Relaxed structures: Pmmn RuB2(110) on Pnma LaInO3(100)

2 cells of RuB2(110) on 1 of LaInO3(100), with [1-10] along [001]; the film is strained by +4.9% and +1.9% in the plane and −2.0% along its normal. The learned potential PET-MAD placed the film on the substrate, for up to three pairs of terminations. DFT then relaxed up to 6 Å on each side of the interface, with the rest of the substrate held and the rest of the film rigid, and the same atoms of each slab alone.

The interface (40 B, 14 In, 14 La, 42 O and 20 Ru atoms), relaxed in r2SCAN+rVV10:
130
Lattice="5.7234 0 0 0 8.2268 0 0 0 44.8" pbc="T T F"
O 3.78 0.142 6.815
O 3.778 3.973 6.813
O 0.653 2.057 7.407
La 3.011 6.172 7.474
In 5.638 0.11 7.756
In 5.637 4.004 7.755
O 5.314 6.168 7.848
La 2.931 2.059 7.879
O 1.694 4.598 8.821
O 1.693 7.744 8.822
O 4.659 0.428 9.608
O 4.656 3.676 9.605
O 2.215 2.056 10.341
La 0.122 6.171 10.301
In 2.838 0.021 10.64
In 2.838 4.093 10.641
O 3.464 6.17 10.811
La 5.637 2.055 11.016
O 1.121 4.61 11.841
O 1.121 7.731 11.841
O 3.982 0.496 12.453
O 3.982 3.617 12.453
La 2.772 6.17 13.314
O 0.654 2.057 13.362
In 0 0 13.632
In 0 4.113 13.632
O 5.069 6.17 13.902
La 2.951 2.057 13.95
O 1.741 4.61 14.811
O 1.741 7.731 14.811
O 4.603 0.496 15.423
O 4.603 3.617 15.423
O 2.208 2.057 16.332
La 0.089 6.17 16.284
In 2.862 0 16.602
In 2.862 4.113 16.602
La 5.634 2.057 16.92
O 3.516 6.17 16.873
O 1.121 4.61 17.781
O 1.121 7.731 17.781
O 3.982 0.496 18.393
O 3.982 3.617 18.393
O 0.654 2.057 19.302
La 2.772 6.17 19.254
In 0 0 19.573
In 0 4.113 19.573
O 5.069 6.17 19.843
La 2.951 2.057 19.891
O 1.741 4.61 20.752
O 1.741 7.731 20.752
O 4.576 0.486 21.317
O 4.578 3.624 21.326
La 0.115 6.191 22.273
O 2.272 2.063 22.351
In 2.859 4.133 22.521
In 2.866 8.199 22.523
La 5.64 2.056 22.793
O 3.534 6.163 22.816
O 1.16 4.68 23.831
O 1.172 7.704 23.77
O 4.123 0.451 24.208
O 4.061 3.717 24.275
O 0.637 2.087 25.029
La 2.766 6.085 25.123
La 2.895 1.993 25.484
In 5.682 0.169 25.72
In 5.643 4.024 25.746
O 5.245 6.28 26.084
O 2.074 7.98 26.347
O 2.026 4.176 26.507
B 5.179 6.44 27.573
B 2.317 7.696 27.725
B 2.297 3.625 27.81
B 5.22 2.41 27.966
Ru 4.488 0.359 28.27
Ru 4.47 4.383 28.344
Ru 1.437 1.541 28.388
Ru 1.462 5.62 28.368
B 3.579 6.552 28.5
B 3.515 2.431 28.551
B 0.677 7.628 28.631
B 0.7 3.547 28.738
B 3.955 7.624 30.102
B 1.104 2.383 30.226
B 3.957 3.521 30.182
B 1.088 6.533 30.165
Ru 3.164 1.546 30.624
Ru 3.167 5.659 30.61
Ru 0.286 0.254 30.69
Ru 0.309 4.387 30.704
B 5.197 2.395 31.095
B 2.342 3.523 31.088
B 5.182 6.505 31.078
B 2.341 7.632 31.064
B 2.716 2.381 32.573
B 5.574 3.515 32.577
B 2.716 6.495 32.573
B 5.574 7.628 32.577
Ru 1.904 0.251 33.026
Ru 4.751 1.521 33.016
Ru 1.904 4.365 33.026
Ru 4.751 5.634 33.016
B 1.083 2.373 33.468
B 3.941 3.505 33.468
B 1.083 6.487 33.468
B 3.941 7.618 33.468
B 4.316 2.377 34.952
B 1.455 3.504 34.954
B 4.316 6.49 34.952
B 1.455 7.617 34.954
Ru 3.496 0.244 35.372
Ru 0.635 1.522 35.367
Ru 3.496 4.357 35.372
Ru 0.635 5.635 35.367
B 2.687 2.367 35.842
B 5.546 3.512 35.841
B 2.687 6.481 35.842
B 5.546 7.626 35.841
B 0.222 2.338 37.549
B 3.081 3.54 37.541
B 0.222 6.451 37.549
B 3.081 7.654 37.541
Ru 5.116 0.241 37.712
Ru 2.27 1.522 37.709
Ru 5.116 4.354 37.712
Ru 2.27 5.635 37.709
B 4.26 2.335 38.025
B 1.396 3.54 38.021
B 4.26 6.449 38.025
B 1.396 7.654 38.021

The strained slab of Pmmn RuB2(110) alone (40 B and 20 Ru atoms), relaxed in r2SCAN+rVV10:
60
Lattice="5.7234 0 0 0 8.2268 0 0 0 23.04" pbc="T T F"
B 5.177 2.376 6.499
B 2.315 3.561 6.499
B 5.179 6.489 6.499
B 2.316 7.676 6.499
Ru 4.342 0.262 6.822
Ru 1.455 1.566 6.824
Ru 4.339 4.376 6.821
Ru 1.457 5.68 6.824
B 3.507 2.372 6.959
B 0.65 3.575 6.971
B 3.508 6.486 6.961
B 0.651 7.688 6.973
B 1.069 2.396 8.694
B 3.931 3.549 8.689
B 1.069 6.509 8.693
B 3.931 7.662 8.689
Ru 0.268 0.278 9.171
Ru 3.125 1.554 9.16
Ru 0.268 4.392 9.171
Ru 3.125 5.667 9.16
B 5.157 2.411 9.575
B 2.297 3.533 9.574
B 5.157 6.525 9.575
B 2.298 7.647 9.574
B 2.68 2.405 11.071
B 5.538 3.538 11.074
B 2.68 6.518 11.071
B 5.538 7.652 11.074
Ru 1.869 0.275 11.524
Ru 4.715 1.544 11.514
Ru 1.869 4.388 11.524
Ru 4.715 5.658 11.514
B 1.047 2.397 11.965
B 3.906 3.528 11.966
B 1.047 6.51 11.965
B 3.906 7.641 11.966
B 4.28 2.4 13.45
B 4.28 6.513 13.45
B 1.419 3.527 13.451
B 1.419 7.64 13.451
Ru 3.461 0.267 13.87
Ru 0.6 1.545 13.865
Ru 3.461 4.38 13.87
Ru 0.6 5.658 13.865
B 2.651 2.391 14.34
B 5.511 3.536 14.338
B 2.651 6.504 14.34
B 5.511 7.649 14.338
B 0.187 2.361 16.047
B 3.045 3.564 16.039
B 0.187 6.474 16.047
B 3.045 7.677 16.039
Ru 5.08 0.264 16.21
Ru 2.235 1.545 16.207
Ru 5.08 4.378 16.21
Ru 2.235 5.659 16.207
B 4.224 2.359 16.523
B 1.361 3.564 16.519
B 4.224 6.472 16.523
B 1.361 7.677 16.519
